Relaxed structures from a DFT study of gaseous Al(O)Me; name: methyloxoaluminium

They can include metastable forms and fragments. An ion may have rearranged or come apart. Learned potentials proposed many of the starting structures.

The neutral form of Al(O)Me (1 Al, 1 C, 3 H and 1 O atoms, singlet), relaxed in ωB97X-D3(BJ):
6
pbc="F F F"
Al -0.459 -0.623 0.937
O -1.059 -1.441 2.167
C 0.27 0.368 -0.553
H -0.268 0.131 -1.474
H 1.325 0.121 -0.7
H 0.192 1.443 -0.377

The cation of Al(O)Me (1 Al, 1 C, 3 H and 1 O atoms, charge +1, doublet), relaxed in ωB97X-D3(BJ):
6
pbc="F F F"
Al -0.435 -0.585 0.907
O -1.076 -1.448 2.239
C 0.277 0.372 -0.574
H -0.287 0.114 -1.474
H 1.327 0.101 -0.71
H 0.195 1.446 -0.388

The anion of Al(O)Me (1 Al, 1 C, 3 H and 1 O atoms, charge -1, doublet), relaxed in ωB97X-D3(BJ):
6
pbc="F F F"
Al -0.645 -1.182 0.35
O -1.214 -1.339 1.879
C 0.319 0.406 -0.449
H -0.009 0.617 -1.472
H 1.398 0.205 -0.483
H 0.151 1.293 0.174
